Relaxed structures from a DFT study of interstitial Ta in HfZrO4 (P21)

They can include metastable forms and reference structures, such as a clean host or a free molecule. Learned potentials proposed many of the starting structures, and made any amorphous part.

A periodic cell (Hf16O64TaZr16, charge +3), relaxed in HSE06:
97
Lattice="-0.0046 0 10.5321 10.0993 0 5.2652 -0.0023 10.1551 5.266" pbc="T T T"
Zr 1.19 2.559 2.493
Zr 3.885 0.059 2.733
O 2.851 3.262 3.382
O 0.198 1.263 3.803
O 5.205 1.251 3.839
O 0.217 6.318 3.832
O 0.124 3.786 4.038
O 2.814 0.741 4.448
O 7.915 0.769 4.533
O 2.813 5.871 4.65
Hf 3.811 2.469 5.164
Hf 6.277 0.006 5.41
Hf 1.124 5.082 5.456
O 2.177 3.319 5.984
O 2.188 8.37 6.024
O 7.319 3.299 6.123
O 4.896 1.243 6.437
O 9.937 1.257 6.498
O 4.822 6.348 6.563
O 4.909 3.775 6.852
O 2.217 0.795 7.088
O 7.257 0.769 7.162
O 2.109 5.761 7.226
O 7.186 5.833 7.265
Zr 1.14 2.534 7.716
Zr 6.215 7.619 7.74
Zr 6.231 2.464 7.754
Zr 1.192 7.579 7.758
Zr 3.786 5.005 8.07
Zr 8.904 5.11 8.092
O 2.799 3.165 8.625
O 7.916 8.334 8.622
O 2.844 8.477 8.594
O 7.624 3.515 8.904
O 5.122 1.212 9.062
O 0.178 1.251 9.119
O 0.063 6.362 9.118
O 5.282 8.908 9.246
O 0.143 3.802 9.337
O 5.055 6.217 9.345
O 0.158 8.877 9.325
O 2.755 0.442 9.656
O 4.949 3.729 9.692
O 7.884 0.778 9.759
O 7.977 5.893 9.81
O 2.567 6.094 9.773
Hf 3.642 2.048 10.328
Hf 3.879 7.845 10.297
Hf 8.993 2.472 10.369
Hf 8.92 7.627 10.372
Hf 6.577 4.726 10.606
Hf 0.897 5.157 10.676
Hf 1.168 10.133 10.691
Ta 3.756 4.974 10.932
O 2.422 3.509 11.175
O 7.286 8.409 11.276
O 2.247 8.467 11.305
O 7.382 3.098 11.402
O 9.911 1.238 11.722
O 4.944 1.312 11.706
O 9.894 6.358 11.749
O 4.611 6.486 11.842
O 9.887 3.807 11.947
O 4.925 8.898 11.859
O 9.935 8.875 11.963
O 2.37 1.007 12.137
O 5.12 3.995 12.196
O 2.191 5.721 12.333
O 7.193 5.794 12.368
O 7.22 0.651 12.467
Zr 1.198 7.59 12.999
Zr 6.215 7.583 12.979
Zr 6.255 2.508 13.1
Zr 3.832 10.045 13.198
Zr 8.848 5.079 13.335
Zr 8.909 10.119 13.312
Zr 3.885 5.069 13.608
O 2.911 8.216 13.835
O 7.875 8.344 13.893
O 7.871 3.304 13.977
O 5.297 6.339 14.497
O 5.238 8.873 14.546
O 0.188 8.849 14.572
O 5.177 3.766 14.81
O 7.885 5.798 15.127
Hf 8.906 2.51 15.644
Hf 8.86 7.64 15.619
Hf 3.883 7.645 15.659
Hf 6.25 10.128 15.95
Hf 1.075 10.074 15.967
Hf 6.227 5.068 16.069
O 7.201 8.344 16.542
O 9.807 6.372 17.051
O 9.966 3.799 17.229
O 4.848 8.914 17.179
O 9.933 8.868 17.202
Zr 8.907 10.117 18.575

A periodic cell (Hf16O64TaZr16, charge +2, net moment 1 μB), relaxed in HSE06:
97
Lattice="-0.0046 0 10.5321 10.0993 0 5.2652 -0.0023 10.1551 5.266" pbc="T T T"
Zr 1.198 2.571 2.475
Zr 3.875 0.044 2.763
O 2.85 3.286 3.375
O 0.192 1.265 3.802
O 0.215 6.322 3.827
O 5.207 1.246 3.856
O 0.134 3.789 4.031
O 2.815 0.763 4.482
O 7.906 0.761 4.552
O 2.82 5.868 4.6
Hf 3.825 2.5 5.15
Hf 6.26 0.009 5.436
Hf 1.133 5.086 5.433
O 2.181 3.318 5.988
O 2.199 8.38 6.029
O 7.294 3.29 6.111
O 4.878 1.255 6.454
O 9.933 1.258 6.491
O 4.828 6.347 6.554
O 4.885 3.776 6.795
O 2.2 0.779 7.122
O 7.245 0.78 7.188
O 2.116 5.792 7.156
O 7.181 5.821 7.265
Zr 1.144 2.532 7.725
Zr 6.201 2.499 7.769
Zr 1.202 7.573 7.772
Zr 6.207 7.611 7.762
Zr 3.769 5.018 8.042
Zr 8.906 5.112 8.085
O 2.802 3.199 8.632
O 7.912 8.334 8.63
O 2.836 8.489 8.617
O 7.663 3.499 8.887
O 5.147 1.199 9.077
O 0.168 1.253 9.121
O 0.045 6.362 9.102
O 0.143 3.796 9.328
O 5.037 6.226 9.324
O 0.157 8.877 9.344
O 5.271 8.887 9.286
O 5.032 3.706 9.579
O 2.767 0.527 9.697
O 2.524 6.094 9.662
O 7.895 0.758 9.787
O 7.961 5.903 9.805
Hf 3.868 7.785 10.333
Hf 3.704 2.136 10.357
Hf 8.996 2.472 10.363
Hf 8.92 7.632 10.381
Hf 6.554 4.735 10.606
Hf 0.935 5.14 10.667
Hf 1.17 10.139 10.693
Ta 3.778 4.967 10.833
O 2.333 3.481 11.179
O 7.289 8.414 11.292
O 2.232 8.457 11.303
O 7.373 3.093 11.39
O 9.913 1.241 11.726
O 4.941 1.273 11.721
O 9.891 6.354 11.736
O 9.895 3.806 11.938
O 4.696 6.453 11.877
O 4.912 8.902 11.892
O 9.947 8.875 11.982
O 5.071 3.907 12.144
O 2.345 0.968 12.216
O 2.225 5.778 12.294
O 7.205 5.777 12.381
O 7.221 0.644 12.478
Zr 1.202 7.593 12.992
Zr 6.208 7.574 12.985
Zr 6.252 2.496 13.093
Zr 3.835 10.069 13.235
Zr 8.855 5.07 13.331
Zr 8.901 10.12 13.319
Zr 3.916 5.085 13.546
O 2.893 8.257 13.857
O 7.875 8.344 13.905
O 7.878 3.288 13.966
O 5.3 6.342 14.504
O 0.185 8.858 14.592
O 5.228 8.865 14.57
O 5.199 3.774 14.759
O 7.884 5.79 15.129
Hf 8.898 2.514 15.649
Hf 8.863 7.63 15.624
Hf 3.878 7.636 15.665
Hf 1.096 10.091 15.979
Hf 6.253 10.11 15.962
Hf 6.223 5.069 16.056
O 7.201 8.327 16.553
O 9.827 6.367 17.042
O 9.931 3.801 17.228
O 4.853 8.895 17.208
O 9.928 8.869 17.217
Zr 8.908 10.118 18.589

A periodic cell (Hf16O64TaZr16, charge +1), relaxed in HSE06:
97
Lattice="-0.0046 0 10.5321 10.0993 0 5.2652 -0.0023 10.1551 5.266" pbc="T T T"
O 2.264 0.883 1.879
Zr 0.998 2.571 2.535
O 2.491 3.652 3.645
O 5.149 1.212 3.734
O 0.173 6.343 3.821
O 0.136 1.247 3.862
O 0.037 3.829 4.125
O 2.771 0.89 4.406
Hf 3.808 2.511 5.262
Hf 1.194 0.015 5.417
Hf 1.226 5.038 5.395
O 7.203 3.242 5.927
O 2.194 3.342 6.125
O 2.337 8.52 6.102
O 4.891 1.223 6.441
O 9.893 1.265 6.482
O 4.876 6.312 6.454
O 4.879 3.793 6.692
O 2.251 0.811 7.113
O 7.211 5.744 7.143
O 7.236 0.694 7.152
O 2.201 5.84 7.161
Zr 6.261 2.52 7.719
Zr 6.3 7.534 7.74
Zr 1.171 7.59 7.726
Zr 1.163 2.558 7.777
Zr 3.885 9.892 8.017
Zr 3.868 5.089 8.059
Zr 8.896 5.089 8.076
O 7.926 3.227 8.576
O 7.957 8.335 8.605
O 2.842 3.319 8.675
O 2.833 8.259 8.698
O 5.227 1.247 9.068
O 0.17 1.254 9.139
O 0.204 6.33 9.12
O 5.227 6.32 9.115
O 5.28 3.796 9.291
O 5.229 8.821 9.343
O 0.203 8.879 9.324
O 0.222 3.787 9.374
O 7.894 0.716 9.784
O 2.834 0.78 9.762
O 2.87 5.788 9.838
O 7.863 5.849 9.78
Hf 3.916 2.519 10.258
Hf 8.906 2.5 10.386
Hf 3.869 7.564 10.415
Hf 8.951 7.6 10.363
Hf 1.206 0.032 10.722
Hf 1.199 5.074 10.734
Hf 6.232 5.057 10.696
Hf 6.236 10.123 10.675
O 7.276 3.291 11.23
O 7.281 8.371 11.235
O 2.25 8.451 11.277
O 2.327 3.344 11.484
O 4.913 1.214 11.696
O 9.946 1.266 11.748
O 4.896 6.317 11.749
O 9.954 6.337 11.703
O 4.897 3.739 11.934
O 9.964 8.88 11.937
O 9.919 3.8 11.99
O 4.902 8.852 11.954
O 7.326 0.695 12.379
O 7.271 5.813 12.42
O 2.206 5.939 12.398
Zr 6.405 2.443 12.97
Zr 1.191 7.646 13.012
Zr 6.266 7.599 12.989
Ta 3.711 2.395 13.066
Zr 8.938 5.093 13.331
Zr 3.868 10.132 13.301
Zr 8.9 10.121 13.315
Zr 3.81 5.183 13.372
O 7.943 3.329 13.915
O 7.953 8.31 13.862
O 2.874 8.388 13.909
O 5.257 6.325 14.395
O 5.035 3.714 14.502
O 0.219 8.886 14.622
O 5.266 8.869 14.579
O 7.845 0.791 15.009
O 7.906 5.807 15.087
O 2.816 5.999 15.09
Hf 8.912 2.537 15.628
Hf 3.907 7.644 15.646
Hf 8.951 7.593 15.626
Hf 6.211 5.035 15.928
Hf 6.267 10.097 15.943
O 7.293 8.323 16.504
O 9.924 6.349 17.004
O 9.886 3.83 17.196
O 4.984 8.806 17.206
O 9.955 8.892 17.213
Zr 8.965 10.129 18.601

A periodic cell (Hf16O64TaZr16, charge +3, net moment 2 μB), relaxed in HSE06:
97
Lattice="-0.0046 0 10.5321 10.0993 0 5.2652 -0.0023 10.1551 5.266" pbc="T T T"
Zr 1.197 2.58 2.483
Zr 3.869 0.046 2.75
O 2.835 3.306 3.4
O 5.196 1.249 3.849
O 0.192 1.279 3.803
O 0.217 6.331 3.832
O 0.117 3.8 4.04
O 2.805 0.764 4.461
O 7.903 0.771 4.541
O 2.812 5.893 4.628
Hf 3.81 2.482 5.158
Hf 6.26 0.004 5.419
Hf 1.108 5.095 5.44
O 2.2 3.361 6.008
O 2.2 8.413 6.034
O 7.309 3.305 6.118
O 4.888 1.252 6.448
O 9.935 1.27 6.492
O 4.816 6.346 6.555
O 4.906 3.773 6.818
O 2.216 0.796 7.096
O 7.25 0.779 7.17
O 2.11 5.82 7.166
O 7.183 5.84 7.263
Zr 1.149 2.54 7.723
Zr 6.228 2.479 7.76
Zr 1.177 7.607 7.759
Zr 6.219 7.631 7.751
Zr 3.758 5.025 7.959
Zr 8.911 5.124 8.082
O 2.805 3.216 8.621
O 7.911 8.352 8.628
O 2.833 8.473 8.618
O 7.64 3.525 8.902
O 5.142 1.23 9.078
O 0.169 1.263 9.116
O 0.061 6.374 9.111
O 0.132 3.802 9.329
O 4.999 6.22 9.329
O 0.156 8.892 9.327
O 5.267 8.889 9.274
O 4.977 3.751 9.628
O 2.763 0.533 9.677
O 2.545 6.005 9.678
O 7.887 0.782 9.767
O 7.96 5.924 9.793
Hf 3.865 7.796 10.328
Hf 3.684 2.138 10.364
Hf 8.992 2.474 10.369
Hf 8.922 7.651 10.374
Hf 6.587 4.741 10.59
Hf 0.912 5.136 10.669
Hf 1.167 10.141 10.691
Ta 3.808 4.99 10.865
O 2.355 3.525 11.171
O 2.216 8.44 11.288
O 7.279 8.409 11.286
O 7.356 3.101 11.391
O 9.916 1.249 11.724
O 4.938 1.285 11.719
O 9.881 6.367 11.741
O 9.891 3.815 11.941
O 4.66 6.454 11.922
O 4.909 8.899 11.879
O 9.934 8.892 11.961
O 2.358 1.006 12.188
O 5.035 3.931 12.18
O 2.234 5.759 12.312
O 7.197 5.78 12.367
O 7.222 0.662 12.471
Zr 1.205 7.604 12.997
Zr 6.218 7.588 12.984
Zr 6.241 2.504 13.099
Zr 3.847 10.082 13.229
Zr 8.851 5.084 13.337
Zr 8.907 10.134 13.314
Zr 3.904 5.108 13.636
O 2.902 8.26 13.853
O 7.881 8.351 13.9
O 7.861 3.308 13.97
O 5.304 6.357 14.527
O 0.191 8.868 14.579
O 5.235 8.887 14.56
O 5.177 3.784 14.787
O 7.892 5.803 15.128
Hf 8.895 2.514 15.642
Hf 8.868 7.646 15.623
Hf 3.881 7.673 15.668
Hf 1.091 10.108 15.966
Hf 6.254 10.134 15.958
Hf 6.242 5.075 16.064
O 7.202 8.344 16.549
O 9.83 6.375 17.047
O 9.938 3.806 17.232
O 4.854 8.904 17.198
O 9.926 8.878 17.208
Zr 8.908 10.13 18.58

A periodic cell (Hf16O64TaZr16, charge +5), relaxed in HSE06:
97
Lattice="-0.0046 0 10.5321 10.0993 0 5.2652 -0.0023 10.1551 5.266" pbc="T T T"
Zr 1.23 2.273 2.604
O 4.8 1.273 3.435
O 2.725 3.265 3.439
O 2.426 0.762 4.02
O 5.195 3.5 4.584
O 2.355 6.299 4.588
Hf 3.657 2.08 5.063
Hf 1.036 5 5.538
O 2.838 3.888 5.83
O 4.719 5.911 5.829
O 5.066 1.085 6.178
O 2.497 8.717 6.184
O 10.077 1.192 6.386
O 7.825 3.529 6.488
O 2.465 1.153 6.628
O 7.58 0.973 6.75
O 0.112 3.735 6.978
O 5.419 3.871 7.193
O 2.141 5.929 7.196
Zr 3.753 9.96 7.709
Zr 6.423 2.298 7.839
Zr 3.779 4.898 7.768
Zr 1.124 7.492 7.849
Zr 1.164 2.256 7.93
Zr 6.387 7.538 7.926
Zr 8.869 4.876 8.035
O 2.696 3.345 8.586
O 4.844 6.463 8.579
O 4.847 1.396 8.692
O 2.694 8.411 8.703
O 10.005 1.115 9.033
O 7.686 8.738 9.05
O 7.518 3.645 9.121
O 0.033 6.144 9.124
O 10.068 6.16 9.124
O 2.388 0.85 9.253
O 5.158 8.95 9.252
O 7.491 1.1 9.409
O 0.05 8.693 9.422
O 7.553 6.252 9.53
O 10.072 3.637 9.608
O 4.821 3.925 10.038
O 2.721 5.883 10.046
Hf 3.659 2.098 10.221
Hf 3.891 7.696 10.219
Hf 8.782 2.319 10.508
Hf 8.899 7.546 10.452
Hf 0.957 4.9 10.624
Hf 6.591 4.887 10.621
Hf 6.392 9.911 10.599
Hf 1.159 9.979 10.619
O 2.464 3.508 11.197
O 5.092 6.297 11.194
O 5.03 1.134 11.399
O 2.54 8.684 11.403
Ta 3.775 4.905 11.521
O 10.029 1.13 11.665
O 7.613 3.536 11.741
O 7.584 8.604 11.654
O 9.833 6.267 11.758
O 2.488 1.079 11.898
O 5.068 8.722 11.902
O 10.079 8.822 12.027
O 7.502 1.03 12.091
O 0.057 8.765 12.104
O 0.197 3.817 12.28
O 7.357 5.981 12.273
O 5.018 4.042 12.65
O 2.545 5.758 12.663
Zr 3.795 9.991 12.973
Zr 6.318 7.522 13.128
Zr 8.824 9.972 13.217
Zr 6.287 2.398 13.26
Zr 8.781 4.915 13.301
Zr 1.255 7.388 13.273
O 4.83 6.537 13.975
O 2.743 8.527 13.975
O 9.963 1.052 14.315
O 7.637 8.677 14.303
O 7.576 3.63 14.388
Zr 3.772 4.901 14.549
O 5.113 9.043 14.554
O 7.385 1.134 14.677
O 0.157 8.655 14.69
O 10.089 3.541 14.802
O 7.582 6.152 14.868
Hf 3.893 7.715 15.594
Hf 8.746 2.237 15.715
Hf 8.863 7.463 15.781
Hf 1.158 10.033 15.868
Hf 6.389 9.965 15.881
Hf 6.513 4.789 16.061
O 7.624 8.665 16.935
O 10.045 6.261 17.008
O 5.085 8.65 17.159
O 7.445 6.064 17.499
Zr 8.825 9.976 18.368

A periodic cell (Hf16O64TaZr16, charge +5), relaxed in DD-RSH-CAM:
97
Lattice="-0.0046 0 10.5321 10.0993 0 5.2652 -0.0023 10.1551 5.266" pbc="T T T"
Zr 1.137 2.464 2.486
O 2.711 3.116 3.513
O 0.075 1.214 3.741
O 5.026 1.253 3.759
O 0.186 6.294 3.794
O 0.058 3.754 4.125
O 2.664 0.568 4.248
O 5.001 3.656 4.807
O 2.617 6.073 4.753
Hf 3.588 2.088 5.242
Hf 1.028 5.06 5.528
O 2.29 8.527 6.041
O 2.332 3.49 6.05
O 7.526 3.355 6.279
O 4.893 6.279 6.337
O 5.013 1.204 6.432
O 9.98 1.237 6.381
O 2.424 0.968 6.778
O 7.417 0.77 6.923
O 7.396 5.999 7.13
O 5.284 3.88 7.329
O 2.115 5.817 7.274
Zr 1.198 2.487 7.693
Zr 1.178 7.57 7.701
Zr 6.231 7.62 7.688
Zr 6.452 2.333 7.838
Zr 3.83 10.136 7.872
Zr 3.827 5.008 8.042
Zr 8.949 5.075 8.058
O 2.843 8.341 8.551
O 7.846 8.494 8.645
O 2.754 3.25 8.671
O 5.099 6.384 8.905
O 0.078 1.218 8.993
O 5.067 1.307 9.043
O 7.607 3.631 8.979
O 0.105 6.286 9.073
O 5.24 8.939 9.185
O 0.045 3.722 9.338
O 0.124 8.809 9.285
O 2.629 0.648 9.433
O 7.679 1.008 9.492
O 7.919 6.027 9.676
O 4.763 3.972 10.037
O 2.784 5.845 9.962
Hf 3.917 7.751 10.196
Hf 3.601 2.118 10.319
Hf 8.923 7.655 10.32
Hf 8.889 2.471 10.404
Hf 0.923 5.027 10.547
Hf 6.254 0.014 10.603
Hf 6.591 4.935 10.562
Hf 1.123 9.994 10.627
Hf 6.275 10.101 10.594
O 2.361 3.527 11.253
O 2.262 8.373 11.264
O 7.312 8.444 11.255
O 5.037 6.347 11.38
O 7.319 3.309 11.466
Ta 3.752 4.925 11.47
O 9.98 1.195 11.625
O 4.961 1.303 11.651
O 9.857 6.355 11.72
O 4.896 8.817 11.828
O 9.961 8.869 11.891
O 2.406 1.054 12.006
O 9.918 3.751 12.02
O 7.363 0.828 12.226
O 7.263 5.858 12.325
O 4.888 3.976 12.647
O 2.523 5.753 12.642
Zr 1.251 7.574 13.038
Zr 6.232 7.559 12.951
Zr 6.341 2.348 13.142
Zr 3.899 10.073 13.172
Zr 8.903 10.05 13.23
Zr 8.797 5.056 13.336
O 2.885 8.371 13.851
O 7.853 8.378 13.881
O 7.671 3.477 14.114
Zr 3.788 4.823 14.342
O 5.12 6.351 14.28
O 0.192 8.834 14.524
O 5.249 8.934 14.486
O 7.665 0.974 14.779
O 7.837 5.88 15.062
Hf 8.859 2.432 15.605
Hf 8.861 7.571 15.631
Hf 3.922 7.696 15.613
Hf 1.124 10.074 15.881
Hf 6.381 4.945 16.196
O 7.323 8.516 16.509
O 10.025 6.326 16.976
O 4.914 8.889 17.112
O 9.984 8.82 17.213
O 10.056 3.806 17.267
Zr 8.91 10.086 18.464

A periodic cell (Hf16O64TaZr16, charge +4, net moment 1 μB), relaxed in DD-RSH-CAM:
97
Lattice="-0.0046 0 10.5321 10.0993 0 5.2652 -0.0023 10.1551 5.266" pbc="T T T"
Zr 1.14 2.49 2.475
Zr 3.856 0.006 2.63
O 2.717 3.136 3.506
O 0.109 1.231 3.751
O 5.07 1.26 3.768
O 0.169 6.313 3.809
O 0.077 3.771 4.106
O 2.699 0.597 4.282
O 4.974 3.7 4.731
O 2.673 6.019 4.71
Hf 3.608 2.158 5.239
Hf 1.07 5.072 5.509
O 2.254 8.48 6.017
O 2.273 3.448 6.068
O 7.463 3.338 6.217
O 5.003 1.216 6.422
O 9.968 1.246 6.407
O 4.873 6.309 6.392
O 2.418 0.96 6.813
O 7.382 0.75 6.978
O 7.325 5.958 7.166
O 5.229 3.87 7.268
O 2.129 5.823 7.258
Zr 1.197 2.517 7.699
Zr 1.183 7.582 7.704
Zr 6.213 7.618 7.697
Zr 6.428 2.359 7.812
Zr 3.829 5.024 8.055
Zr 8.914 5.098 8.073
O 2.844 8.371 8.549
O 7.863 8.456 8.632
O 2.785 3.224 8.665
O 5.084 6.4 8.938
O 0.114 1.232 9.021
O 5.083 1.295 9.036
O 7.61 3.608 8.958
O 0.122 6.319 9.1
O 5.244 8.945 9.198
O 0.124 8.839 9.291
O 0.094 3.763 9.359
O 2.665 0.595 9.475
O 7.725 0.968 9.543
O 7.909 5.991 9.728
O 2.761 5.873 9.925
O 4.795 3.957 9.991
Hf 3.912 7.758 10.203
Hf 3.616 2.105 10.312
Hf 8.92 7.645 10.328
Hf 8.933 2.474 10.387
Hf 6.584 4.882 10.628
Hf 0.922 5.098 10.628
Hf 1.136 10.024 10.639
Hf 6.28 10.116 10.603
O 2.359 3.496 11.25
O 2.256 8.395 11.254
O 7.3 8.429 11.253
O 7.373 3.258 11.443
Ta 3.737 4.911 11.411
O 4.999 6.354 11.434
O 9.976 1.211 11.648
O 4.959 1.287 11.647
O 9.88 6.361 11.728
O 4.898 8.825 11.831
O 9.952 8.876 11.905
O 2.397 1.035 12.032
O 9.922 3.776 12.014
O 7.331 0.767 12.276
O 7.269 5.843 12.358
O 5.04 3.915 12.539
O 2.28 5.761 12.484
Zr 1.237 7.564 13.014
Zr 6.236 7.563 12.956
Zr 6.337 2.375 13.113
Zr 3.892 10.065 13.167
Zr 8.912 10.071 13.249
Zr 8.84 5.065 13.353
O 2.895 8.328 13.825
O 7.858 8.374 13.872
O 7.744 3.433 14.066
Zr 3.82 4.853 14.093
O 5.205 6.335 14.361
O 0.18 8.846 14.539
O 5.244 8.918 14.489
O 7.74 0.923 14.85
O 7.862 5.857 15.083
Hf 8.883 2.473 15.607
Hf 8.852 7.591 15.622
Hf 3.908 7.673 15.619
Hf 1.111 10.076 15.895
Hf 6.254 10.153 15.877
Hf 6.314 4.984 16.159
O 7.285 8.471 16.497
O 9.908 6.352 17.001
O 4.891 8.894 17.12
O 9.978 8.842 17.208
O 10.016 3.813 17.267
Zr 8.918 10.093 18.501

A periodic cell (Hf16O64TaZr16, charge +3), relaxed in DD-RSH-CAM:
97
Lattice="-0.0046 0 10.5321 10.0993 0 5.2652 -0.0023 10.1551 5.266" pbc="T T T"
Zr 1.191 2.536 2.507
Zr 3.877 0.046 2.723
O 2.82 3.28 3.401
O 5.184 1.245 3.81
O 0.174 1.251 3.786
O 0.2 6.306 3.817
O 0.101 3.777 4.062
O 2.79 0.756 4.422
O 2.792 5.893 4.634
Hf 3.799 2.45 5.16
Hf 1.134 5.068 5.458
O 2.2 3.338 6.004
O 2.208 8.394 6.04
O 7.343 3.321 6.137
O 4.921 1.241 6.412
O 9.95 1.248 6.477
O 4.84 6.343 6.547
O 4.935 3.773 6.883
O 2.247 0.824 7.057
O 7.282 0.782 7.136
O 2.134 5.792 7.215
O 7.209 5.856 7.245
Zr 6.247 2.447 7.748
Zr 1.149 2.52 7.716
Zr 6.217 7.609 7.744
Zr 1.192 7.572 7.755
Zr 3.788 4.994 8.069
Zr 8.899 5.096 8.086
O 2.778 3.192 8.635
O 7.891 8.36 8.641
O 2.824 8.484 8.612
O 7.603 3.53 8.91
O 5.104 1.216 9.038
O 0.156 1.24 9.091
O 0.062 6.346 9.107
O 5.05 6.224 9.313
O 0.138 8.868 9.342
O 5.266 8.908 9.254
O 0.117 3.79 9.357
O 2.732 0.478 9.628
O 7.858 0.798 9.735
O 4.937 3.738 9.714
O 7.958 5.902 9.791
O 2.568 6.086 9.783
Hf 3.647 2.054 10.325
Hf 3.88 7.841 10.303
Hf 8.982 2.457 10.376
Hf 8.914 7.615 10.375
Hf 6.575 4.727 10.608
Hf 0.9 5.14 10.676
Hf 1.172 10.118 10.685
Hf 6.28 10.145 10.667
Ta 3.755 4.966 10.949
O 2.432 3.507 11.187
O 7.301 8.418 11.293
O 2.264 8.482 11.32
O 7.403 3.132 11.424
O 9.929 1.228 11.7
O 4.955 1.296 11.686
O 9.91 6.352 11.734
O 4.636 6.483 11.822
O 4.936 8.892 11.874
O 9.91 3.799 11.973
O 9.947 8.868 11.978
O 2.385 1.019 12.13
O 5.13 3.985 12.216
O 2.203 5.741 12.329
O 7.244 0.681 12.442
O 7.213 5.815 12.359
Zr 1.204 7.571 13.008
Zr 6.216 7.574 12.987
Zr 6.263 2.493 13.1
Zr 3.824 10.038 13.192
Zr 8.844 5.061 13.335
Zr 8.904 10.103 13.307
Zr 3.882 5.053 13.62
O 2.891 8.245 13.851
O 7.853 8.365 13.91
O 7.846 3.323 13.995
O 5.284 6.338 14.483
O 0.17 8.841 14.594
O 5.219 8.875 14.562
O 5.154 3.762 14.833
O 7.888 0.787 15.042
O 7.868 5.818 15.107
Hf 8.9 2.494 15.645
Hf 8.854 7.621 15.623
Hf 3.879 7.633 15.663
Hf 6.257 10.114 15.946
Hf 1.084 10.065 15.962
Hf 6.23 5.059 16.068
O 7.222 8.364 16.561
O 9.819 6.36 17.037
O 4.864 8.902 17.194
O 9.954 8.857 17.226
O 9.99 3.789 17.253
Zr 8.902 10.103 18.569

A periodic cell (Hf16O64TaZr16, charge +2, net moment 1 μB), relaxed in DD-RSH-CAM:
97
Lattice="-0.0046 0 10.5321 10.0993 0 5.2652 -0.0023 10.1551 5.266" pbc="T T T"
Zr 1.198 2.553 2.482
Zr 3.869 0.031 2.755
O 2.822 3.308 3.389
O 5.188 1.242 3.827
O 0.171 1.256 3.784
O 0.196 6.31 3.809
O 0.113 3.78 4.054
O 2.791 0.784 4.457
O 7.881 0.78 4.532
O 2.804 5.889 4.58
Hf 3.817 2.486 5.147
Hf 1.142 5.074 5.432
O 2.205 3.34 6.008
O 2.22 8.402 6.048
O 7.314 3.313 6.127
O 4.899 1.251 6.431
O 9.95 1.248 6.469
O 4.846 6.341 6.538
O 4.906 3.771 6.817
O 2.226 0.804 7.095
O 2.145 5.816 7.143
O 7.266 0.795 7.167
O 7.204 5.844 7.245
Zr 1.151 2.516 7.728
Zr 6.211 2.482 7.766
Zr 1.207 7.56 7.775
Zr 6.212 7.601 7.765
Zr 3.773 5.005 8.039
Zr 8.9 5.095 8.081
O 2.781 3.225 8.645
O 7.888 8.357 8.65
O 2.815 8.503 8.639
O 7.64 3.515 8.898
O 0.144 1.244 9.094
O 5.123 1.202 9.054
O 0.041 6.347 9.089
O 0.121 3.785 9.348
O 5.025 6.223 9.302
O 5.254 8.882 9.3
O 0.137 8.868 9.367
O 5.022 3.704 9.597
O 2.741 0.551 9.675
O 2.525 6.09 9.669
O 7.872 0.781 9.767
O 7.942 5.913 9.786
Hf 3.866 7.775 10.342
Hf 3.698 2.131 10.359
Hf 8.987 2.459 10.37
Hf 8.913 7.615 10.389
Hf 6.555 4.733 10.598
Hf 0.941 5.122 10.667
Hf 1.176 10.124 10.689
Hf 6.262 10.149 10.695
Ta 3.783 4.967 10.837
O 2.347 3.486 11.191
O 7.306 8.429 11.311
O 2.254 8.475 11.323
O 7.395 3.125 11.408
O 9.932 1.233 11.704
O 4.952 1.265 11.7
O 9.913 6.345 11.72
O 4.72 6.451 11.862
O 4.926 8.898 11.911
O 9.919 3.796 11.963
O 9.962 8.869 12.004
O 2.368 0.987 12.199
O 5.082 3.913 12.152
O 2.242 5.798 12.284
O 7.229 5.797 12.368
O 7.242 0.67 12.458
Zr 1.205 7.575 12.998
Zr 6.211 7.562 12.991
Zr 6.258 2.487 13.086
Zr 3.825 10.06 13.235
Zr 8.851 5.051 13.33
Zr 8.895 10.105 13.316
Zr 3.911 5.076 13.545
O 2.871 8.279 13.872
O 7.854 8.366 13.925
O 7.852 3.308 13.984
O 5.286 6.337 14.489
O 0.164 8.848 14.617
O 5.207 8.864 14.589
O 5.177 3.773 14.774
O 7.867 5.81 15.11
Hf 8.856 7.613 15.629
Hf 8.89 2.498 15.652
Hf 3.875 7.626 15.668
Hf 1.101 10.076 15.975
Hf 6.257 10.099 15.958
Hf 6.229 5.059 16.053
O 7.22 8.347 16.572
O 9.841 6.355 17.025
O 9.953 3.793 17.249
O 4.87 8.887 17.228
O 9.948 8.86 17.244
Zr 8.901 10.103 18.587
